Relaxed structures from a DFT study of an adlayer of OH on Si-terminated tetragonal WSi2(112)

They can include metastable forms and reference structures, such as a clean host or a free molecule. Learned potentials proposed many of the starting structures, and made any amorphous part.

A slab (HOSi60W24), relaxed in rev-vdW-DF2 with the first 48 atoms held:
86
Lattice="12.8777 0 0 -3.2607 9.6582 0 0 0 25" pbc="T T F"
Si 3.079 3.092 6
Si 9.518 3.092 6
Si -0.154 6.311 6
Si 6.285 6.311 6
Si 3.051 9.531 6
Si 9.49 9.531 6
Si 5.51 2.3 6.67
Si 11.949 2.3 6.67
Si 2.276 5.519 6.67
Si 8.715 5.519 6.67
Si -0.957 8.739 6.67
Si 5.482 8.739 6.67
W 1.479 1.485 7.322
W 7.918 1.485 7.322
W 4.685 4.705 7.322
W 11.124 4.705 7.322
W 1.451 7.924 7.322
W 7.89 7.924 7.322
Si 3.887 0.671 7.973
Si 10.326 0.671 7.973
Si 0.654 3.89 7.973
Si 7.093 3.89 7.973
Si 3.86 7.109 7.973
Si 10.299 7.109 7.973
Si 3.085 3.098 8.643
Si 9.524 3.098 8.643
Si -0.148 6.317 8.643
Si 6.29 6.317 8.643
Si 3.057 9.537 8.643
Si 9.496 9.537 8.643
W 5.493 2.283 9.294
W 11.932 2.283 9.294
W 2.26 5.503 9.294
W 8.699 5.503 9.294
W -0.973 8.722 9.294
W 5.465 8.722 9.294
Si 1.462 1.468 9.946
Si 7.901 1.468 9.946
Si 4.668 4.688 9.946
Si 11.107 4.688 9.946
Si 1.435 7.907 9.946
Si 7.874 7.907 9.946
Si 3.893 0.676 10.616
Si 10.332 0.676 10.616
Si 0.66 3.896 10.616
Si 7.099 3.896 10.616
Si 3.866 7.115 10.616
Si 10.304 7.115 10.616
W 3.083 3.086 11.263
W 9.516 3.089 11.27
W -0.16 6.314 11.265
W 6.285 6.31 11.27
W 3.05 9.528 11.271
W 9.488 9.528 11.269
Si 5.501 2.301 11.877
Si 11.948 2.3 11.866
Si 2.277 5.519 11.874
Si 8.71 5.518 11.876
Si -0.963 8.74 11.874
Si 5.474 8.739 11.876
Si 1.455 1.458 12.799
Si 7.903 1.452 12.758
Si 4.667 4.674 12.769
Si 11.113 4.666 12.773
Si 1.433 7.893 12.76
Si 7.881 7.893 12.759
W 3.915 0.7 13.176
W 10.358 0.708 13.18
W 0.68 3.914 13.167
W 7.124 3.921 13.176
W 3.889 7.141 13.182
W 10.329 7.14 13.179
Si 9.521 3.035 13.884
Si 3.081 3.054 13.879
Si -0.152 6.265 13.881
Si 6.293 6.263 13.886
Si 3.056 9.485 13.888
Si 9.488 9.502 13.876
Si 5.712 2.209 14.376
Si 8.941 5.409 14.372
Si 2.412 5.459 14.365
Si 5.707 8.649 14.365
Si -0.796 8.68 14.373
Si -0.754 2.25 14.49
O 12.025 2.229 16.156
H -0.307 2.907 16.591

A slab (HOSi60W24), relaxed in rev-vdW-DF2 with the first 48 atoms held:
86
Lattice="12.8777 0 0 -3.2607 9.6582 0 0 0 25" pbc="T T F"
Si 3.079 3.092 6
Si 9.518 3.092 6
Si -0.154 6.311 6
Si 6.285 6.311 6
Si 3.051 9.531 6
Si 9.49 9.531 6
Si 5.51 2.3 6.67
Si 11.949 2.3 6.67
Si 2.276 5.519 6.67
Si 8.715 5.519 6.67
Si -0.957 8.739 6.67
Si 5.482 8.739 6.67
W 1.479 1.485 7.322
W 7.918 1.485 7.322
W 4.685 4.705 7.322
W 11.124 4.705 7.322
W 1.451 7.924 7.322
W 7.89 7.924 7.322
Si 3.887 0.671 7.973
Si 10.326 0.671 7.973
Si 0.654 3.89 7.973
Si 7.093 3.89 7.973
Si 3.86 7.109 7.973
Si 10.299 7.109 7.973
Si 3.085 3.098 8.643
Si 9.524 3.098 8.643
Si -0.148 6.317 8.643
Si 6.29 6.317 8.643
Si 3.057 9.537 8.643
Si 9.496 9.537 8.643
W 5.493 2.283 9.294
W 11.932 2.283 9.294
W 2.26 5.503 9.294
W 8.699 5.503 9.294
W -0.973 8.722 9.294
W 5.465 8.722 9.294
Si 1.462 1.468 9.946
Si 7.901 1.468 9.946
Si 4.668 4.688 9.946
Si 11.107 4.688 9.946
Si 1.435 7.907 9.946
Si 7.874 7.907 9.946
Si 3.893 0.676 10.616
Si 10.332 0.676 10.616
Si 0.66 3.896 10.616
Si 7.099 3.896 10.616
Si 3.866 7.115 10.616
Si 10.304 7.115 10.616
W 3.083 3.086 11.264
W 9.515 3.088 11.27
W -0.16 6.313 11.267
W 6.284 6.31 11.27
W 3.05 9.528 11.271
W 9.487 9.528 11.268
Si 5.502 2.301 11.877
Si 11.947 2.298 11.868
Si 2.278 5.52 11.873
Si 8.71 5.519 11.876
Si -0.963 8.74 11.874
Si 5.474 8.739 11.877
Si 1.456 1.459 12.797
Si 7.901 1.453 12.757
Si 4.666 4.674 12.768
Si 11.112 4.668 12.772
Si 1.432 7.894 12.76
Si 7.881 7.893 12.758
W 3.915 0.701 13.175
W 10.357 0.707 13.182
W 0.679 3.914 13.166
W 7.124 3.922 13.175
W 3.888 7.141 13.183
W 10.329 7.141 13.179
Si 9.52 3.038 13.881
Si 3.08 3.055 13.882
Si -0.153 6.267 13.883
Si 6.293 6.262 13.885
Si 3.057 9.486 13.888
Si 9.488 9.507 13.873
Si 5.71 2.21 14.376
Si 8.944 5.409 14.372
Si 2.404 5.465 14.362
Si 5.71 8.643 14.366
Si -0.804 8.687 14.372
Si -0.746 2.268 14.499
O 12.085 2.318 16.163
H 11.491 1.676 16.589

A slab (H3O3Si60W24), relaxed in rev-vdW-DF2 with the first 48 atoms held:
90
Lattice="12.8777 0 0 -3.2607 9.6582 0 0 0 25" pbc="T T F"
Si 3.079 3.092 6
Si 9.518 3.092 6
Si -0.154 6.311 6
Si 6.285 6.311 6
Si 3.051 9.531 6
Si 9.49 9.531 6
Si 5.51 2.3 6.67
Si 11.949 2.3 6.67
Si 2.276 5.519 6.67
Si 8.715 5.519 6.67
Si -0.957 8.739 6.67
Si 5.482 8.739 6.67
W 1.479 1.485 7.322
W 7.918 1.485 7.322
W 4.685 4.705 7.322
W 11.124 4.705 7.322
W 1.451 7.924 7.322
W 7.89 7.924 7.322
Si 3.887 0.671 7.973
Si 10.326 0.671 7.973
Si 0.654 3.89 7.973
Si 7.093 3.89 7.973
Si 3.86 7.109 7.973
Si 10.299 7.109 7.973
Si 3.085 3.098 8.643
Si 9.524 3.098 8.643
Si -0.148 6.317 8.643
Si 6.29 6.317 8.643
Si 3.057 9.537 8.643
Si 9.496 9.537 8.643
W 5.493 2.283 9.294
W 11.932 2.283 9.294
W 2.26 5.503 9.294
W 8.699 5.503 9.294
W -0.973 8.722 9.294
W 5.465 8.722 9.294
Si 1.462 1.468 9.946
Si 7.901 1.468 9.946
Si 4.668 4.688 9.946
Si 11.107 4.688 9.946
Si 1.435 7.907 9.946
Si 7.874 7.907 9.946
Si 3.893 0.676 10.616
Si 10.332 0.676 10.616
Si 0.66 3.896 10.616
Si 7.099 3.896 10.616
Si 3.866 7.115 10.616
Si 10.304 7.115 10.616
W 3.074 3.096 11.267
W 9.525 3.088 11.261
W -0.147 6.307 11.261
W 6.279 6.315 11.267
W 3.058 9.526 11.261
W 9.485 9.534 11.267
Si 5.514 2.3 11.871
Si 11.939 2.303 11.87
Si 2.267 5.522 11.87
Si 8.72 5.519 11.871
Si -0.952 8.739 11.871
Si 5.472 8.742 11.87
Si 1.469 1.448 12.759
Si 7.894 1.459 12.793
Si 4.674 4.667 12.759
Si 11.099 4.678 12.794
Si 1.428 7.897 12.793
Si 7.88 7.887 12.759
W 3.916 0.696 13.149
W 7.121 3.915 13.149
W 10.327 7.135 13.149
W 10.355 0.697 13.182
W 0.683 3.916 13.182
W 3.889 7.136 13.182
Si 3.089 3.019 13.884
Si 9.494 3.064 13.871
Si 6.294 6.238 13.883
Si -0.178 6.284 13.871
Si 3.028 9.503 13.871
Si 9.5 9.458 13.884
Si -0.74 2.203 14.351
Si 2.464 5.423 14.351
Si 5.671 8.642 14.351
Si 5.661 2.281 14.49
Si 8.866 5.501 14.49
Si -0.806 8.72 14.49
O 5.579 2.228 16.159
O 8.782 5.449 16.159
O -0.89 8.668 16.159
H 6.15 2.884 16.596
H 9.354 6.104 16.597
H -0.318 9.324 16.595

A slab (H3O3Si60W24), relaxed in rev-vdW-DF2 with the first 48 atoms held:
90
Lattice="12.8777 0 0 -3.2607 9.6582 0 0 0 25" pbc="T T F"
Si 3.079 3.092 6
Si 9.518 3.092 6
Si -0.154 6.311 6
Si 6.285 6.311 6
Si 3.051 9.531 6
Si 9.49 9.531 6
Si 5.51 2.3 6.67
Si 11.949 2.3 6.67
Si 2.276 5.519 6.67
Si 8.715 5.519 6.67
Si -0.957 8.739 6.67
Si 5.482 8.739 6.67
W 1.479 1.485 7.322
W 7.918 1.485 7.322
W 4.685 4.705 7.322
W 11.124 4.705 7.322
W 1.451 7.924 7.322
W 7.89 7.924 7.322
Si 3.887 0.671 7.973
Si 10.326 0.671 7.973
Si 0.654 3.89 7.973
Si 7.093 3.89 7.973
Si 3.86 7.109 7.973
Si 10.299 7.109 7.973
Si 3.085 3.098 8.643
Si 9.524 3.098 8.643
Si -0.148 6.317 8.643
Si 6.29 6.317 8.643
Si 3.057 9.537 8.643
Si 9.496 9.537 8.643
W 5.493 2.283 9.294
W 11.932 2.283 9.294
W 2.26 5.503 9.294
W 8.699 5.503 9.294
W -0.973 8.722 9.294
W 5.465 8.722 9.294
Si 1.462 1.468 9.946
Si 7.901 1.468 9.946
Si 4.668 4.688 9.946
Si 11.107 4.688 9.946
Si 1.435 7.907 9.946
Si 7.874 7.907 9.946
Si 3.893 0.676 10.616
Si 10.332 0.676 10.616
Si 0.66 3.896 10.616
Si 7.099 3.896 10.616
Si 3.866 7.115 10.616
Si 10.304 7.115 10.616
W 3.08 3.097 11.258
W 9.521 3.088 11.259
W -0.159 6.314 11.257
W 6.282 6.316 11.262
W 3.058 9.527 11.264
W 9.488 9.53 11.265
Si 5.508 2.302 11.869
Si 11.943 2.301 11.865
Si 2.278 5.52 11.864
Si 8.718 5.524 11.87
Si -0.957 8.737 11.868
Si 5.484 8.729 11.871
Si 1.452 1.453 12.804
Si 7.883 1.467 12.779
Si 4.665 4.678 12.788
Si 11.103 4.671 12.795
Si 1.416 7.9 12.777
Si 7.864 7.898 12.778
W 3.91 0.695 13.151
W 10.356 0.7 13.181
W 0.679 3.909 13.166
W 7.118 3.912 13.163
W 3.885 7.137 13.188
W 10.334 7.141 13.182
Si 3.059 3.052 13.869
Si 9.501 3.06 13.869
Si -0.18 6.3 13.864
Si 6.271 6.292 13.877
Si 2.996 9.521 13.877
Si 9.479 9.504 13.863
Si 2.285 5.553 14.341
Si 8.79 5.525 14.35
Si 5.453 8.873 14.354
Si 12.072 2.308 14.494
Si 5.548 2.377 14.493
Si -0.883 8.839 14.504
O 5.552 2.375 16.158
O 12.043 2.35 16.159
O -0.864 8.821 16.171
H 11.425 1.733 16.587
H 4.914 1.77 16.577
H -1.462 8.182 16.598

A slab (H3O3Si60W24), relaxed in rev-vdW-DF2 with the first 48 atoms held:
90
Lattice="12.8777 0 0 -3.2607 9.6582 0 0 0 25" pbc="T T F"
Si 3.079 3.092 6
Si 9.518 3.092 6
Si -0.154 6.311 6
Si 6.285 6.311 6
Si 3.051 9.531 6
Si 9.49 9.531 6
Si 5.51 2.3 6.67
Si 11.949 2.3 6.67
Si 2.276 5.519 6.67
Si 8.715 5.519 6.67
Si -0.957 8.739 6.67
Si 5.482 8.739 6.67
W 1.479 1.485 7.322
W 7.918 1.485 7.322
W 4.685 4.705 7.322
W 11.124 4.705 7.322
W 1.451 7.924 7.322
W 7.89 7.924 7.322
Si 3.887 0.671 7.973
Si 10.326 0.671 7.973
Si 0.654 3.89 7.973
Si 7.093 3.89 7.973
Si 3.86 7.109 7.973
Si 10.299 7.109 7.973
Si 3.085 3.098 8.643
Si 9.524 3.098 8.643
Si -0.148 6.317 8.643
Si 6.29 6.317 8.643
Si 3.057 9.537 8.643
Si 9.496 9.537 8.643
W 5.493 2.283 9.294
W 11.932 2.283 9.294
W 2.26 5.503 9.294
W 8.699 5.503 9.294
W -0.973 8.722 9.294
W 5.465 8.722 9.294
Si 1.462 1.468 9.946
Si 7.901 1.468 9.946
Si 4.668 4.688 9.946
Si 11.107 4.688 9.946
Si 1.435 7.907 9.946
Si 7.874 7.907 9.946
Si 3.893 0.676 10.616
Si 10.332 0.676 10.616
Si 0.66 3.896 10.616
Si 7.099 3.896 10.616
Si 3.866 7.115 10.616
Si 10.304 7.115 10.616
W 3.085 3.088 11.261
W 9.512 3.096 11.267
W -0.159 6.315 11.266
W 6.291 6.308 11.261
W 3.046 9.534 11.267
W 9.497 9.527 11.261
Si 5.499 2.303 11.869
Si 11.953 2.301 11.874
Si 2.281 5.52 11.874
Si 8.705 5.522 11.869
Si -0.967 8.742 11.869
Si 5.486 8.739 11.875
Si 7.906 1.45 12.759
Si 1.455 1.46 12.793
Si 4.661 4.68 12.792
Si 11.111 4.669 12.76
Si 1.439 7.889 12.759
Si 7.867 7.899 12.792
W 3.915 0.698 13.18
W 10.353 0.697 13.152
W 0.681 3.916 13.15
W 7.12 3.917 13.18
W 3.886 7.136 13.152
W 10.326 7.136 13.18
Si 9.524 3.023 13.881
Si 3.053 3.07 13.871
Si -0.147 6.242 13.88
Si 6.26 6.289 13.87
Si 3.058 9.462 13.881
Si 9.466 9.509 13.87
Si 5.689 2.21 14.35
Si 8.893 5.43 14.35
Si -0.777 8.649 14.35
Si -0.777 2.31 14.502
Si 2.426 5.527 14.502
Si 5.635 8.746 14.502
O 12.081 2.332 16.169
O 2.401 5.547 16.169
O 5.612 8.765 16.17
H 11.485 1.69 16.595
H 1.798 4.908 16.59
H 5.013 8.124 16.591

A slab (H3O3Si60W24), relaxed in rev-vdW-DF2 with the first 48 atoms held:
90
Lattice="12.8777 0 0 -3.2607 9.6582 0 0 0 25" pbc="T T F"
Si 3.079 3.092 6
Si 9.518 3.092 6
Si -0.154 6.311 6
Si 6.285 6.311 6
Si 3.051 9.531 6
Si 9.49 9.531 6
Si 5.51 2.3 6.67
Si 11.949 2.3 6.67
Si 2.276 5.519 6.67
Si 8.715 5.519 6.67
Si -0.957 8.739 6.67
Si 5.482 8.739 6.67
W 1.479 1.485 7.322
W 7.918 1.485 7.322
W 4.685 4.705 7.322
W 11.124 4.705 7.322
W 1.451 7.924 7.322
W 7.89 7.924 7.322
Si 3.887 0.671 7.973
Si 10.326 0.671 7.973
Si 0.654 3.89 7.973
Si 7.093 3.89 7.973
Si 3.86 7.109 7.973
Si 10.299 7.109 7.973
Si 3.085 3.098 8.643
Si 9.524 3.098 8.643
Si -0.148 6.317 8.643
Si 6.29 6.317 8.643
Si 3.057 9.537 8.643
Si 9.496 9.537 8.643
W 5.493 2.283 9.294
W 11.932 2.283 9.294
W 2.26 5.503 9.294
W 8.699 5.503 9.294
W -0.973 8.722 9.294
W 5.465 8.722 9.294
Si 1.462 1.468 9.946
Si 7.901 1.468 9.946
Si 4.668 4.688 9.946
Si 11.107 4.688 9.946
Si 1.435 7.907 9.946
Si 7.874 7.907 9.946
Si 3.893 0.676 10.616
Si 10.332 0.676 10.616
Si 0.66 3.896 10.616
Si 7.099 3.896 10.616
Si 3.866 7.115 10.616
Si 10.304 7.115 10.616
W 3.08 3.096 11.258
W 9.522 3.088 11.259
W -0.158 6.314 11.256
W 6.282 6.316 11.263
W 3.057 9.527 11.264
W 9.488 9.53 11.265
Si 5.51 2.302 11.866
Si 11.944 2.302 11.864
Si 2.277 5.52 11.865
Si 8.716 5.523 11.87
Si -0.958 8.739 11.865
Si 5.479 8.733 11.87
Si 1.452 1.45 12.807
Si 7.883 1.464 12.786
Si 4.665 4.676 12.786
Si 11.105 4.67 12.792
Si 1.417 7.9 12.784
Si 7.867 7.897 12.776
W 3.91 0.694 13.149
W 10.355 0.701 13.179
W 0.679 3.91 13.168
W 7.118 3.912 13.164
W 3.884 7.137 13.188
W 10.335 7.143 13.18
Si 3.064 3.047 13.867
Si 9.505 3.051 13.871
Si -0.178 6.296 13.863
Si 6.278 6.285 13.878
Si 3.005 9.517 13.877
Si 9.481 9.497 13.87
Si 2.306 5.531 14.344
Si 8.825 5.497 14.349
Si 5.51 8.815 14.356
Si 5.552 2.345 14.479
Si 12.086 2.269 14.487
Si -0.862 8.791 14.498
O 5.476 2.282 16.151
O 11.99 2.255 16.153
O -0.909 8.725 16.163
H -0.323 2.917 16.587
H 6.108 2.87 16.598
H -0.313 9.364 16.592

A slab (H6O6Si60W24), relaxed in rev-vdW-DF2 with the first 48 atoms held:
96
Lattice="12.8777 0 0 -3.2607 9.6582 0 0 0 25" pbc="T T F"
Si 3.079 3.092 6
Si 9.518 3.092 6
Si -0.154 6.311 6
Si 6.285 6.311 6
Si 3.051 9.531 6
Si 9.49 9.531 6
Si 5.51 2.3 6.67
Si 11.949 2.3 6.67
Si 2.276 5.519 6.67
Si 8.715 5.519 6.67
Si -0.957 8.739 6.67
Si 5.482 8.739 6.67
W 1.479 1.485 7.322
W 7.918 1.485 7.322
W 4.685 4.705 7.322
W 11.124 4.705 7.322
W 1.451 7.924 7.322
W 7.89 7.924 7.322
Si 3.887 0.671 7.973
Si 10.326 0.671 7.973
Si 0.654 3.89 7.973
Si 7.093 3.89 7.973
Si 3.86 7.109 7.973
Si 10.299 7.109 7.973
Si 3.085 3.098 8.643
Si 9.524 3.098 8.643
Si -0.148 6.317 8.643
Si 6.29 6.317 8.643
Si 3.057 9.537 8.643
Si 9.496 9.537 8.643
W 5.493 2.283 9.294
W 11.932 2.283 9.294
W 2.26 5.503 9.294
W 8.699 5.503 9.294
W -0.973 8.722 9.294
W 5.465 8.722 9.294
Si 1.462 1.468 9.946
Si 7.901 1.468 9.946
Si 4.668 4.688 9.946
Si 11.107 4.688 9.946
Si 1.435 7.907 9.946
Si 7.874 7.907 9.946
Si 3.893 0.676 10.616
Si 10.332 0.676 10.616
Si 0.66 3.896 10.616
Si 7.099 3.896 10.616
Si 3.866 7.115 10.616
Si 10.304 7.115 10.616
W 3.082 3.098 11.253
W 9.521 3.097 11.253
W -0.151 6.316 11.253
W 6.288 6.317 11.253
W 3.055 9.536 11.253
W 9.494 9.536 11.252
Si 5.511 2.303 11.876
Si 11.949 2.304 11.876
Si 2.278 5.522 11.876
Si 8.716 5.523 11.876
Si -0.956 8.742 11.875
Si 5.484 8.741 11.876
Si 1.445 1.456 12.8
Si 7.883 1.455 12.801
Si 4.651 4.675 12.8
Si 11.088 4.674 12.803
Si 1.416 7.895 12.8
Si 7.856 7.894 12.8
W 3.91 0.698 13.15
W 10.349 0.696 13.15
W 3.882 7.136 13.15
W 10.322 7.137 13.15
W 0.676 3.916 13.151
W 7.116 3.917 13.15
Si 3.032 3.054 13.865
Si 9.472 3.05 13.867
Si -0.201 6.271 13.866
Si 6.239 6.274 13.865
Si 3.003 9.492 13.866
Si 9.445 9.491 13.865
Si 5.551 2.369 14.488
Si 12 2.355 14.488
Si 2.318 5.585 14.487
Si 8.762 5.583 14.486
Si -0.905 8.797 14.487
Si 5.524 8.805 14.487
O 5.482 2.295 16.157
O 11.932 2.284 16.157
O 2.253 5.518 16.157
O 8.693 5.511 16.156
O -0.975 8.726 16.156
O 5.458 8.736 16.156
H -0.335 2.901 16.598
H 6.1 2.904 16.599
H 2.868 6.135 16.593
H 9.308 6.124 16.596
H -0.363 9.342 16.598
H 6.071 9.353 16.594

A slab (H6O6Si60W24), relaxed in rev-vdW-DF2 with the first 48 atoms held:
96
Lattice="12.8777 0 0 -3.2607 9.6582 0 0 0 25" pbc="T T F"
Si 3.079 3.092 6
Si 9.518 3.092 6
Si -0.154 6.311 6
Si 6.285 6.311 6
Si 3.051 9.531 6
Si 9.49 9.531 6
Si 5.51 2.3 6.67
Si 11.949 2.3 6.67
Si 2.276 5.519 6.67
Si 8.715 5.519 6.67
Si -0.957 8.739 6.67
Si 5.482 8.739 6.67
W 1.479 1.485 7.322
W 7.918 1.485 7.322
W 4.685 4.705 7.322
W 11.124 4.705 7.322
W 1.451 7.924 7.322
W 7.89 7.924 7.322
Si 3.887 0.671 7.973
Si 10.326 0.671 7.973
Si 0.654 3.89 7.973
Si 7.093 3.89 7.973
Si 3.86 7.109 7.973
Si 10.299 7.109 7.973
Si 3.085 3.098 8.643
Si 9.524 3.098 8.643
Si -0.148 6.317 8.643
Si 6.29 6.317 8.643
Si 3.057 9.537 8.643
Si 9.496 9.537 8.643
W 5.493 2.283 9.294
W 11.932 2.283 9.294
W 2.26 5.503 9.294
W 8.699 5.503 9.294
W -0.973 8.722 9.294
W 5.465 8.722 9.294
Si 1.462 1.468 9.946
Si 7.901 1.468 9.946
Si 4.668 4.688 9.946
Si 11.107 4.688 9.946
Si 1.435 7.907 9.946
Si 7.874 7.907 9.946
Si 3.893 0.676 10.616
Si 10.332 0.676 10.616
Si 0.66 3.896 10.616
Si 7.099 3.896 10.616
Si 3.866 7.115 10.616
Si 10.304 7.115 10.616
W 3.082 3.097 11.252
W 9.521 3.097 11.252
W -0.151 6.316 11.253
W 6.288 6.316 11.252
W 3.055 9.536 11.253
W 9.494 9.536 11.252
Si 5.511 2.303 11.879
Si 11.95 2.304 11.879
Si 2.277 5.523 11.879
Si 8.717 5.523 11.879
Si -0.955 8.742 11.879
Si 5.483 8.743 11.879
Si 1.446 1.455 12.798
Si 7.885 1.455 12.798
Si 4.652 4.674 12.798
Si 11.091 4.674 12.799
Si 1.419 7.894 12.799
Si 7.858 7.894 12.798
W 3.911 0.697 13.151
W 10.35 0.696 13.151
W 0.678 3.916 13.151
W 7.117 3.916 13.151
W 3.884 7.135 13.151
W 10.322 7.135 13.151
Si 3.036 3.051 13.861
Si 9.475 3.051 13.862
Si -0.197 6.271 13.862
Si 6.242 6.27 13.861
Si 3.009 9.49 13.864
Si 9.447 9.49 13.862
Si 5.573 2.372 14.497
Si 12.013 2.37 14.497
Si 2.344 5.587 14.497
Si 8.78 5.59 14.497
Si -0.892 8.809 14.497
Si 5.549 8.807 14.497
O 5.565 2.375 16.164
O 12.011 2.368 16.164
O 2.346 5.581 16.164
O 8.777 5.588 16.164
O -0.895 8.808 16.164
O 5.551 8.8 16.164
H 11.391 1.745 16.585
H 4.942 1.755 16.585
H 1.727 4.958 16.585
H 8.156 4.967 16.585
H -1.513 8.184 16.585
H 4.935 8.175 16.585

A slab (H6O6Si60W24), relaxed in rev-vdW-DF2 with the first 48 atoms held:
96
Lattice="12.8777 0 0 -3.2607 9.6582 0 0 0 25" pbc="T T F"
Si 3.079 3.092 6
Si 9.518 3.092 6
Si -0.154 6.311 6
Si 6.285 6.311 6
Si 3.051 9.531 6
Si 9.49 9.531 6
Si 5.51 2.3 6.67
Si 11.949 2.3 6.67
Si 2.276 5.519 6.67
Si 8.715 5.519 6.67
Si -0.957 8.739 6.67
Si 5.482 8.739 6.67
W 1.479 1.485 7.322
W 7.918 1.485 7.322
W 4.685 4.705 7.322
W 11.124 4.705 7.322
W 1.451 7.924 7.322
W 7.89 7.924 7.322
Si 3.887 0.671 7.973
Si 10.326 0.671 7.973
Si 0.654 3.89 7.973
Si 7.093 3.89 7.973
Si 3.86 7.109 7.973
Si 10.299 7.109 7.973
Si 3.085 3.098 8.643
Si 9.524 3.098 8.643
Si -0.148 6.317 8.643
Si 6.29 6.317 8.643
Si 3.057 9.537 8.643
Si 9.496 9.537 8.643
W 5.493 2.283 9.294
W 11.932 2.283 9.294
W 2.26 5.503 9.294
W 8.699 5.503 9.294
W -0.973 8.722 9.294
W 5.465 8.722 9.294
Si 1.462 1.468 9.946
Si 7.901 1.468 9.946
Si 4.668 4.688 9.946
Si 11.107 4.688 9.946
Si 1.435 7.907 9.946
Si 7.874 7.907 9.946
Si 3.893 0.676 10.616
Si 10.332 0.676 10.616
Si 0.66 3.896 10.616
Si 7.099 3.896 10.616
Si 3.866 7.115 10.616
Si 10.304 7.115 10.616
W 3.082 3.097 11.253
W 9.521 3.098 11.253
W -0.151 6.317 11.253
W 6.288 6.317 11.253
W 3.055 9.537 11.253
W 9.493 9.536 11.253
Si 5.51 2.305 11.879
Si 11.95 2.303 11.875
Si 2.278 5.523 11.875
Si 8.716 5.524 11.879
Si -0.956 8.744 11.879
Si 5.484 8.742 11.875
Si 1.443 1.457 12.802
Si 7.887 1.457 12.797
Si 4.649 4.676 12.802
Si 11.092 4.676 12.797
Si 1.42 7.896 12.797
Si 7.855 7.895 12.802
W 10.349 0.699 13.149
W 0.677 3.918 13.149
W 3.882 7.138 13.149
W 3.911 0.698 13.152
W 7.117 3.917 13.152
W 10.322 7.137 13.152
Si 3.034 3.052 13.864
Si 9.476 3.054 13.863
Si -0.196 6.274 13.863
Si 6.239 6.271 13.864
Si 3.009 9.493 13.863
Si 9.445 9.491 13.864
Si 5.578 2.37 14.498
Si 12 2.357 14.487
Si 2.327 5.578 14.486
Si 8.784 5.59 14.498
Si -0.888 8.809 14.498
Si 5.532 8.797 14.486
O 11.923 2.292 16.155
O 5.572 2.373 16.165
O 2.249 5.514 16.155
O 8.779 5.594 16.165
O 5.454 8.734 16.155
O -0.894 8.813 16.165
H 4.944 1.758 16.585
H -0.346 2.91 16.599
H 8.152 4.98 16.587
H 2.858 6.132 16.598
H -1.521 8.197 16.586
H 6.062 9.351 16.598

A slab (H6O6Si60W24), relaxed in rev-vdW-DF2 with the first 48 atoms held:
96
Lattice="12.8777 0 0 -3.2607 9.6582 0 0 0 25" pbc="T T F"
Si 3.079 3.092 6
Si 9.518 3.092 6
Si -0.154 6.311 6
Si 6.285 6.311 6
Si 3.051 9.531 6
Si 9.49 9.531 6
Si 5.51 2.3 6.67
Si 11.949 2.3 6.67
Si 2.276 5.519 6.67
Si 8.715 5.519 6.67
Si -0.957 8.739 6.67
Si 5.482 8.739 6.67
W 1.479 1.485 7.322
W 7.918 1.485 7.322
W 4.685 4.705 7.322
W 11.124 4.705 7.322
W 1.451 7.924 7.322
W 7.89 7.924 7.322
Si 3.887 0.671 7.973
Si 10.326 0.671 7.973
Si 0.654 3.89 7.973
Si 7.093 3.89 7.973
Si 3.86 7.109 7.973
Si 10.299 7.109 7.973
Si 3.085 3.098 8.643
Si 9.524 3.098 8.643
Si -0.148 6.317 8.643
Si 6.29 6.317 8.643
Si 3.057 9.537 8.643
Si 9.496 9.537 8.643
W 5.493 2.283 9.294
W 11.932 2.283 9.294
W 2.26 5.503 9.294
W 8.699 5.503 9.294
W -0.973 8.722 9.294
W 5.465 8.722 9.294
Si 1.462 1.468 9.946
Si 7.901 1.468 9.946
Si 4.668 4.688 9.946
Si 11.107 4.688 9.946
Si 1.435 7.907 9.946
Si 7.874 7.907 9.946
Si 3.893 0.676 10.616
Si 10.332 0.676 10.616
Si 0.66 3.896 10.616
Si 7.099 3.896 10.616
Si 3.866 7.115 10.616
Si 10.304 7.115 10.616
W 3.082 3.098 11.252
W 9.52 3.097 11.253
W -0.151 6.316 11.253
W 6.288 6.315 11.253
W 3.056 9.536 11.252
W 9.493 9.536 11.253
Si 5.512 2.305 11.877
Si 11.951 2.303 11.876
Si 2.276 5.524 11.876
Si 8.714 5.522 11.879
Si -0.955 8.743 11.874
Si 5.484 8.742 11.875
Si 1.446 1.454 12.804
Si 7.886 1.453 12.796
Si 4.652 4.674 12.797
Si 11.091 4.674 12.802
Si 1.418 7.892 12.805
Si 7.858 7.893 12.804
W 3.911 0.696 13.144
W 10.35 0.697 13.15
W 0.677 3.917 13.15
W 3.885 7.135 13.149
W 10.324 7.138 13.148
W 7.115 3.914 13.161
Si 3.037 3.049 13.862
Si 9.474 3.05 13.864
Si -0.197 6.269 13.868
Si 6.242 6.269 13.865
Si 3.01 9.488 13.863
Si 9.448 9.491 13.868
Si 5.561 2.339 14.488
Si 11.99 2.367 14.489
Si 2.343 5.561 14.486
Si 8.792 5.593 14.494
Si -0.9 8.795 14.488
Si 5.541 8.788 14.487
O 5.436 2.216 16.156
O 11.909 2.302 16.157
O 2.281 5.491 16.155
O 8.811 5.611 16.16
O 5.477 8.716 16.157
O -0.936 8.758 16.154
H -0.375 2.931 16.604
H 8.214 4.987 16.605
H 2.852 6.147 16.593
H 6.132 9.287 16.595
H -0.324 9.389 16.57
H 6.011 2.823 16.651
